Relaxed structures from a DFT study of O on Te's site at the perfect screw dislocation in CdTe (F-43m)

They can include metastable forms and reference structures, such as a clean host or a free molecule. Learned potentials proposed many of the starting structures, and made any amorphous part.

The defect in the dipole's cell (Cd288OTe287, charge +1, net moment 1 μB), relaxed in r2SCAN:
576
Lattice="24.4714 -22.6404 2.3182 23.7863 22.6404 -2.3204 0 0 18.5481" pbc="T T T"
Te 14.257 10.808 -0.956
Cd 33.031 11.836 -0.998
Te 30.341 10.919 -0.805
Te 19.62 7.019 -0.674
Te 27.65 7.139 -0.684
Cd 16.932 11.739 -0.735
Cd 24.96 11.807 -0.651
Te 16.926 14.574 -0.666
Cd 22.28 8 -0.618
Te 22.295 10.834 -0.631
Cd 27.632 15.603 -0.592
Te 24.962 14.639 -0.519
Cd 19.593 15.53 -0.525
Te 19.55 18.36 -0.3
Te 27.589 18.431 -0.319
Cd 22.213 19.331 -0.253
Te 2.309 -0.459 0.127
Te 42.491 -0.528 0.138
Cd 36.786 0.127 0.083
Cd 45.162 0.445 0.142
Cd 4.962 0.522 0.229
Cd 14.465 -3.317 0.504
Te 10.315 -0.446 0.495
Te 4.897 3.345 0.53
Cd 30.608 -3.268 0.552
Cd 39.641 4.1 0.619
Te 36.981 3.025 0.787
Cd 7.56 4.295 0.77
Te 33.351 -7.937 0.896
Te 39.688 6.958 0.854
Te 7.555 7.129 0.855
Cd 34.374 8.011 1.086
Cd 10.239 8.021 1.166
Cd 35.993 -6.958 1.322
Te 12.939 3.235 1.349
Cd 31.633 4.267 1.272
Te 34.36 10.847 1.291
Cd 12.907 11.78 1.331
Cd 11.918 -6.977 1.361
Te 35.96 -4.097 1.414
Cd 12.927 0.4 1.432
Te 31.686 7.097 1.363
Te 9.245 -7.967 1.541
Te 15.605 7 1.458
Cd 28.983 11.849 1.531
Cd 15.62 4.161 1.617
Cd 18.273 7.961 1.63
Cd 26.291 8.059 1.641
Te 18.277 10.798 1.587
Te 11.936 -4.146 1.706
Te 28.985 3.367 1.737
Te 23.632 7.08 1.707
Te 26.312 10.889 1.662
Cd 20.944 11.763 1.686
Te 28.988 14.679 1.711
Te 20.971 3.258 1.809
Cd 23.623 4.249 1.845
Te 20.941 14.597 1.787
Cd 23.608 15.567 1.81
Cd 38.655 -3.338 1.91
Cd 6.469 -3.234 1.919
Te 18.353 -0.569 1.93
Te 23.566 18.396 2.047
Cd 26.23 19.368 2.022
Cd 21.001 0.428 2.076
Cd 28.995 0.567 2.114
Te 26.381 -0.474 2.17
Te 38.385 -0.533 2.373
Te 46.552 -0.491 2.422
Cd 41.078 0.419 2.449
Te 6.304 -0.445 2.528
Cd 0.954 0.488 2.454
Te 23.905 -4.254 2.6
Cd 18.531 -3.353 2.587
Cd 26.565 -3.284 2.695
Te 21.322 -19.372 2.791
Cd 23.993 -18.402 2.772
Te 15.876 -4.307 2.83
Cd 8.946 0.531 2.819
Te 23.982 -15.568 2.933
Te 21.282 -8.061 2.889
Cd 23.947 -7.089 2.859
Te 32.024 -4.148 2.944
Te 41.059 3.235 2.904
Cd 18.579 -14.709 3.014
Cd 26.653 -14.601 2.984
Te 26.66 -11.762 2.994
Cd 21.274 -10.9 2.982
Te 29.338 -7.958 2.999
Te 18.602 -11.866 3.109
Cd 29.332 -10.801 3.121
Cd 15.917 -7.129 3.099
Te 8.916 3.352 3.098
Cd 35.78 4.186 3.137
Cd 32.013 -6.997 3.196
Cd 38.388 7.988 3.191
Te 34.699 -11.775 3.377
Cd 13.248 -10.833 3.429
Te 35.71 7.024 3.371
Te 11.581 7.044 3.508
Te 13.247 -7.996 3.635
Te 37.368 -8.017 3.616
Te 33.007 3.47 3.631
Cd 11.587 4.202 3.633
Cd 33.029 11.835 3.635
Cd 30.331 8.066 3.697
Te 14.256 10.796 3.658
Cd 34.651 -3.227 3.776
Cd 14.263 7.957 3.753
Te 30.345 10.899 3.819
Cd 7.885 -7.028 3.887
Te 14.318 -0.664 3.884
Te 27.659 7.131 3.948
Cd 16.927 11.733 3.896
Cd 40.045 -7.123 3.961
Te 16.953 3.199 3.963
Te 19.615 7.022 3.962
Cd 22.276 8.003 4.022
Te 22.288 10.838 4.007
Cd 24.954 11.811 3.988
Te 16.927 14.569 3.957
Cd 27.626 15.607 4.048
Cd 19.611 4.185 4.11
Cd 27.626 4.307 4.063
Te 24.955 14.644 4.122
Cd 19.593 15.532 4.106
Te 40.033 -4.292 4.189
Te 7.827 -4.19 4.202
Cd 10.473 -3.183 4.156
Cd 16.956 0.353 4.201
Te 24.984 3.309 4.168
Cd 42.694 -3.329 4.348
Cd 32.694 0.815 4.251
Te 19.564 18.363 4.334
Te 27.581 18.435 4.322
Te 22.376 -0.508 4.419
Cd 22.226 19.336 4.384
Te 30.244 -0.463 4.491
Cd 25.023 0.484 4.463
Te 2.309 -0.459 4.75
Te 42.533 -0.51 4.709
Cd 45.2 0.457 4.749
Cd 37.145 0.352 4.812
Te 19.886 -4.298 4.919
Cd 22.54 -3.317 4.894
Cd 4.963 0.517 4.861
Te 27.929 -4.209 5.048
Te 25.35 -19.33 5.077
Cd 19.953 -18.446 5.122
Cd 14.465 -3.317 5.14
Te 10.312 -0.446 5.136
Cd 28.016 -18.365 5.169
Te 25.299 -8.009 5.192
Cd 19.934 -7.125 5.201
Cd 30.604 -3.275 5.189
Te 4.894 3.338 5.164
Te 19.95 -15.612 5.319
Te 28.001 -15.532 5.304
Cd 22.624 -14.65 5.255
Te 22.63 -11.812 5.299
Cd 25.301 -10.849 5.304
Cd 27.967 -7.052 5.295
Te 34.62 -0.805 5.251
Cd 39.728 4.182 5.266
Cd 17.268 -10.907 5.434
Te 17.267 -8.074 5.408
Te 37.064 3.176 5.426
Cd 7.558 4.281 5.406
Cd 30.673 -14.589 5.481
Te 30.672 -11.75 5.453
Te 33.36 -7.994 5.539
Te 39.716 7.023 5.493
Te 7.55 7.113 5.493
Te 14.585 -11.817 5.717
Cd 33.352 -10.837 5.679
Cd 34.39 8.022 5.719
Cd 10.235 7.994 5.806
Te 34.367 10.858 5.926
Cd 36.064 -7.193 5.985
Cd 11.917 -6.979 5.996
Te 12.938 3.235 5.988
Cd 31.594 4.376 5.978
Te 31.677 7.182 6.025
Cd 12.928 11.675 5.991
Te 36.089 -4.371 6.056
Cd 12.927 0.4 6.072
Te 15.598 7.007 6.1
Te 9.244 -7.968 6.177
Te 18.27 10.797 6.225
Cd 28.988 11.841 6.153
Te 11.936 -4.147 6.342
Cd 15.618 4.167 6.256
Te 23.637 7.077 6.34
Cd 18.269 7.96 6.269
Cd 26.297 8.056 6.272
Te 26.315 10.887 6.295
Cd 20.937 11.768 6.325
Te 28.989 14.673 6.342
Te 20.975 3.26 6.444
Te 28.98 3.371 6.39
Te 20.931 14.603 6.428
Cd 38.706 -3.375 6.538
Cd 23.63 4.245 6.478
Cd 23.599 15.571 6.451
Cd 6.463 -3.234 6.558
Te 18.357 -0.566 6.565
Cd 21.006 0.429 6.708
Te 23.559 18.401 6.696
Cd 26.225 19.372 6.666
Te 26.328 -0.475 6.835
Cd 28.931 0.564 6.779
Te 38.649 -0.559 7.04
Te 46.575 -0.483 7.039
Cd 41.29 0.44 7.095
Cd 0.976 0.492 7.085
Te 23.893 -4.255 7.237
Cd 18.534 -3.351 7.224
Te 6.295 -0.445 7.169
Cd 26.551 -3.285 7.331
Te 21.329 -19.362 7.418
Cd 23.999 -18.397 7.405
Te 21.278 -8.053 7.526
Cd 23.942 -7.088 7.497
Te 15.879 -4.304 7.466
Cd 8.938 0.529 7.458
Te 41.113 3.253 7.545
Te 23.983 -15.564 7.567
Cd 26.655 -14.601 7.62
Te 26.656 -11.763 7.629
Cd 21.283 -10.888 7.619
Te 29.338 -7.965 7.63
Te 32.04 -4.166 7.569
Cd 18.61 -14.675 7.653
Te 18.61 -11.839 7.746
Cd 15.922 -7.125 7.734
Te 8.912 3.349 7.739
Cd 29.33 -10.808 7.755
Cd 32.018 -7.019 7.819
Cd 35.797 4.21 7.795
Cd 38.397 8.007 7.836
Te 34.698 -11.807 8.02
Te 35.717 7.044 8.015
Cd 13.255 -10.825 8.063
Te 11.578 7.039 8.155
Te 37.417 -8.136 8.304
Te 13.251 -7.99 8.271
Cd 34.726 -3.434 8.332
Te 33.029 3.468 8.269
Cd 11.583 4.198 8.274
Cd 33.036 11.842 8.271
Cd 14.261 7.944 8.412
Cd 30.312 8.109 8.364
Te 14.254 10.782 8.351
Cd 7.884 -7.027 8.523
Te 14.323 -0.66 8.524
Te 30.343 10.932 8.464
Cd 16.93 11.718 8.543
Cd 40.069 -7.157 8.606
Te 16.956 3.202 8.6
Te 19.618 7.022 8.598
Te 27.654 7.138 8.59
Te 22.291 10.836 8.641
Cd 24.958 11.808 8.623
Te 16.928 14.553 8.618
Cd 32.74 0.773 8.739
Cd 19.616 4.184 8.747
Cd 27.621 4.315 8.71
Cd 22.281 8 8.656
Cd 27.629 15.6 8.682
Te 40.066 -4.329 8.83
Te 7.826 -4.19 8.839
Cd 10.472 -3.184 8.792
Cd 16.964 0.355 8.84
Te 24.98 3.315 8.812
Te 24.956 14.641 8.756
Cd 19.59 15.529 8.758
Cd 42.717 -3.341 8.993
Te 19.555 18.36 8.999
Te 27.582 18.43 8.96
Cd 22.215 19.339 9.034
Te 22.358 -0.509 9.067
Te 30.297 -0.466 9.121
Cd 24.994 0.493 9.13
Te 2.298 -0.454 9.4
Te 42.646 -0.521 9.375
Cd 37.427 0.422 9.414
Cd 45.293 0.469 9.398
Cd 22.542 -3.318 9.538
Te 34.857 -0.796 9.494
Cd 4.954 0.52 9.504
Te 19.886 -4.294 9.559
Te 25.357 -19.326 9.711
Te 27.936 -4.205 9.676
Cd 19.997 -18.422 9.765
Cd 28.022 -18.363 9.805
Te 25.301 -8.002 9.827
Cd 19.936 -7.12 9.843
Cd 14.469 -3.313 9.777
Cd 30.616 -3.292 9.816
Te 10.311 -0.447 9.773
Te 4.894 3.343 9.805
Te 28.002 -15.531 9.941
Cd 22.644 -14.635 9.893
Te 22.638 -11.8 9.937
Cd 25.309 -10.841 9.942
Cd 27.97 -7.049 9.925
Cd 39.771 4.204 9.901
Te 19.971 -15.591 9.957
Te 17.269 -8.064 10.047
Cd 7.557 4.289 10.046
Cd 30.675 -14.592 10.117
Te 30.669 -11.755 10.088
Cd 17.273 -10.896 10.075
Te 37.102 3.198 10.069
Te 39.732 7.039 10.131
Te 7.551 7.123 10.134
Te 33.355 -8.007 10.172
Cd 33.35 -10.848 10.313
Te 14.589 -11.8 10.357
Cd 10.235 8.011 10.448
Cd 34.387 8.034 10.359
Cd 36.071 -7.261 10.621
Cd 11.922 -6.975 10.632
Te 12.937 3.234 10.627
Cd 31.608 4.373 10.623
Te 34.367 10.867 10.566
Te 36.11 -4.443 10.669
Cd 12.925 0.399 10.709
Te 31.679 7.18 10.662
Cd 12.91 11.727 10.661
Te 9.248 -7.961 10.812
Te 15.603 7 10.751
Cd 28.989 11.843 10.81
Cd 15.619 4.16 10.896
Cd 18.272 7.957 10.907
Cd 26.299 8.056 10.92
Te 18.275 10.794 10.871
Te 26.316 10.887 10.934
Te 11.939 -4.143 10.978
Te 28.991 3.369 11.026
Te 23.638 7.078 10.98
Cd 20.942 11.762 10.961
Te 28.991 14.675 10.983
Te 20.978 3.261 11.085
Cd 23.632 4.247 11.125
Te 20.937 14.596 11.07
Cd 23.604 15.569 11.087
Cd 38.714 -3.396 11.15
Cd 6.462 -3.233 11.195
Te 18.364 -0.562 11.209
Te 23.559 18.397 11.337
Cd 26.224 19.37 11.303
Cd 21.014 0.431 11.367
Cd 28.957 0.564 11.413
Te 26.353 -0.473 11.471
Te 38.761 -0.586 11.673
Te 46.567 -0.483 11.732
Cd 41.382 0.445 11.734
Cd 0.968 0.494 11.745
Te 6.295 -0.443 11.806
Te 23.907 -4.248 11.876
Cd 18.535 -3.347 11.863
Cd 24.023 -18.385 12.045
Cd 26.571 -3.286 11.971
Te 21.358 -19.353 12.062
Cd 23.953 -7.08 12.137
Te 15.88 -4.3 12.105
Cd 8.938 0.532 12.094
Te 23.995 -15.554 12.207
Te 21.287 -8.044 12.165
Te 32.003 -4.184 12.212
Te 41.132 3.252 12.182
Cd 18.627 -14.661 12.29
Cd 26.665 -14.596 12.259
Te 26.658 -11.759 12.269
Cd 21.294 -10.879 12.259
Te 29.322 -7.968 12.266
Te 18.619 -11.827 12.385
Cd 29.331 -10.809 12.392
Cd 15.924 -7.121 12.374
Cd 31.998 -7.031 12.445
Te 8.914 3.353 12.376
Cd 35.793 4.209 12.446
Cd 38.397 8.008 12.473
Te 35.717 7.044 12.647
Te 34.694 -11.787 12.667
Cd 13.256 -10.817 12.704
Te 11.58 7.047 12.791
Te 13.252 -7.983 12.91
Cd 34.704 -3.522 12.922
Te 34.888 -0.68 12.875
Te 33.017 3.496 12.937
Cd 11.584 4.204 12.91
Cd 33.031 11.838 12.914
Te 37.374 -8.076 13.011
Cd 30.331 8.073 13.026
Te 14.256 10.797 12.994
Cd 14.261 7.958 13.051
Te 30.347 10.904 13.109
Cd 7.887 -7.027 13.16
Te 14.318 -0.664 13.16
Te 16.954 3.197 13.239
Te 19.618 7.021 13.237
Te 27.661 7.127 13.232
Cd 16.933 11.726 13.186
Cd 40.055 -7.171 13.255
Cd 32.621 0.795 13.294
Cd 22.279 8.001 13.292
Te 22.294 10.836 13.278
Cd 24.959 11.81 13.259
Te 16.925 14.561 13.267
Cd 27.631 15.605 13.32
Cd 10.475 -3.182 13.427
Cd 19.612 4.184 13.383
Cd 27.636 4.302 13.356
Te 24.961 14.641 13.392
Cd 19.591 15.526 13.394
Te 40.036 -4.34 13.474
Te 7.829 -4.19 13.474
Cd 16.956 0.352 13.476
Te 24.993 3.309 13.453
Cd 42.682 -3.336 13.645
Te 19.543 18.355 13.636
Te 27.588 18.433 13.594
Te 22.402 -0.499 13.712
Cd 22.204 19.331 13.672
Te 30.255 -0.48 13.801
Cd 25.056 0.487 13.797
Te 2.304 -0.457 14.046
Cd 37.31 0.404 13.954
Te 42.563 -0.525 14.099
Cd 4.959 0.523 14.143
Cd 45.222 0.457 14.078
Te 19.893 -4.29 14.196
Cd 22.548 -3.31 14.174
Te 27.951 -4.197 14.32
Te 25.361 -19.321 14.358
Cd 20.012 -18.414 14.403
Cd 28.025 -18.354 14.447
Cd 14.467 -3.316 14.416
Te 10.311 -0.446 14.408
Te 4.898 3.347 14.444
Cd 22.653 -14.629 14.534
Te 25.311 -7.995 14.468
Cd 19.94 -7.117 14.481
Cd 30.641 -3.299 14.507
Cd 39.747 4.184 14.526
Te 19.979 -15.585 14.595
Te 28.01 -15.52 14.583
Te 22.646 -11.794 14.577
Cd 25.317 -10.834 14.585
Cd 27.979 -7.038 14.574
Te 30.678 -11.73 14.729
Cd 17.274 -10.895 14.715
Te 17.272 -8.063 14.686
Te 37.079 3.174 14.707
Cd 7.561 4.297 14.683
Cd 30.68 -14.57 14.759
Te 33.343 -7.952 14.815
Te 39.724 7.022 14.764
Te 7.557 7.132 14.77
Te 14.589 -11.8 14.995
Cd 33.356 -10.8 14.957
Cd 34.385 8.019 15
Cd 10.24 8.026 15.082
Te 34.364 10.853 15.205
Cd 11.92 -6.977 15.273
Cd 36.007 -7.05 15.284
Cd 12.924 0.401 15.345
Te 12.938 3.235 15.262
Cd 31.627 4.317 15.327
Te 31.69 7.133 15.329
Cd 12.902 11.792 15.277
Te 35.962 -4.196 15.389
Te 15.606 7 15.382
Cd 28.987 11.844 15.439
Te 9.246 -7.965 15.451
Cd 15.619 4.16 15.532
Cd 18.274 7.957 15.546
Cd 26.293 8.058 15.549
Te 18.281 10.793 15.508
Te 11.938 -4.145 15.616
Te 23.634 7.079 15.614
Te 26.315 10.888 15.569
Cd 20.947 11.761 15.599
Te 28.991 14.675 15.618
Te 20.972 3.26 15.717
Te 28.994 3.356 15.682
Te 20.943 14.595 15.704
Cd 23.608 15.565 15.723
Cd 38.665 -3.383 15.757
Cd 6.468 -3.232 15.83
Te 18.357 -0.569 15.839
Cd 23.624 4.249 15.752
Cd 26.229 19.369 15.936
Cd 21.003 0.429 15.984
Te 23.566 18.393 15.965
Te 26.428 -0.454 16.144
Cd 29.066 0.561 16.171
Te 38.434 -0.596 16.331
Te 46.558 -0.492 16.374
Te 6.301 -0.443 16.443
Cd 41.105 0.405 16.402
Cd 0.958 0.491 16.382
Te 23.911 -4.244 16.512
Cd 18.534 -3.353 16.5
Cd 26.57 -3.273 16.604
Te 21.343 -19.358 16.71
Cd 24.012 -18.386 16.688
Te 15.879 -4.305 16.743
Cd 8.943 0.535 16.731
Te 23.999 -15.552 16.849
Te 21.289 -8.046 16.803
Cd 23.954 -7.078 16.774
Te 41.068 3.226 16.826
Cd 18.618 -14.671 16.926
Cd 26.669 -14.579 16.899
Te 26.682 -11.738 16.908
Cd 21.29 -10.882 16.896
Te 29.38 -7.909 16.905
Te 32.13 -4.026 16.867
Te 18.616 -11.836 17.023
Cd 29.353 -10.758 17.031
Cd 15.92 -7.126 17.012
Te 8.916 3.356 17.011
Cd 32.053 -6.895 17.095
Cd 35.756 4.196 17.103
Cd 38.394 7.985 17.113
Te 34.699 -11.768 17.296
Cd 13.253 -10.827 17.344
Te 35.711 7.022 17.287
Te 11.582 7.051 17.422
Te 13.249 -7.992 17.549
Te 33.07 3.22 17.544
Cd 11.586 4.207 17.545
Te 37.358 -8.003 17.607
Cd 34.756 -2.836 17.626
Cd 30.317 8.095 17.649
Cd 14.261 7.968 17.674
Cd 7.887 -7.028 17.798
Te 14.319 -0.665 17.794
Cd 40.047 -7.119 17.888
Te 16.956 3.195 17.874
Cd 33.171 0.449 18.046
Cd 19.614 4.182 18.02
Cd 27.609 4.317 17.98
Te 39.982 -4.29 18.113
Te 7.83 -4.19 18.111
Cd 10.476 -3.182 18.065
O 34.879 -0.735 18.106
Cd 16.958 0.349 18.111
Te 24.972 3.313 18.083
Cd 42.648 -3.345 18.273
Te 22.366 -0.51 18.335
Cd 25.003 0.489 18.395
Te 30.534 -0.427 18.466
Te 19.888 -4.298 18.833
Cd 22.544 -3.319 18.809
Te 25.357 -19.325 18.995
Cd 19.961 -18.446 19.041
Te 27.944 -4.198 18.952
Cd 28.022 -18.354 19.083
Te 25.314 -7.999 19.102
Cd 19.934 -7.125 19.118
Te 19.955 -15.611 19.233
Te 28.01 -15.519 19.218
Cd 22.63 -14.645 19.169
Te 22.638 -11.807 19.212
Cd 25.309 -10.84 19.216
Cd 27.984 -7.044 19.203
Te 17.267 -8.074 19.323
Cd 30.68 -14.564 19.392
Te 30.684 -11.723 19.363
Cd 17.267 -10.907 19.352
Te 14.584 -11.82 19.632
Cd 33.362 -10.789 19.587
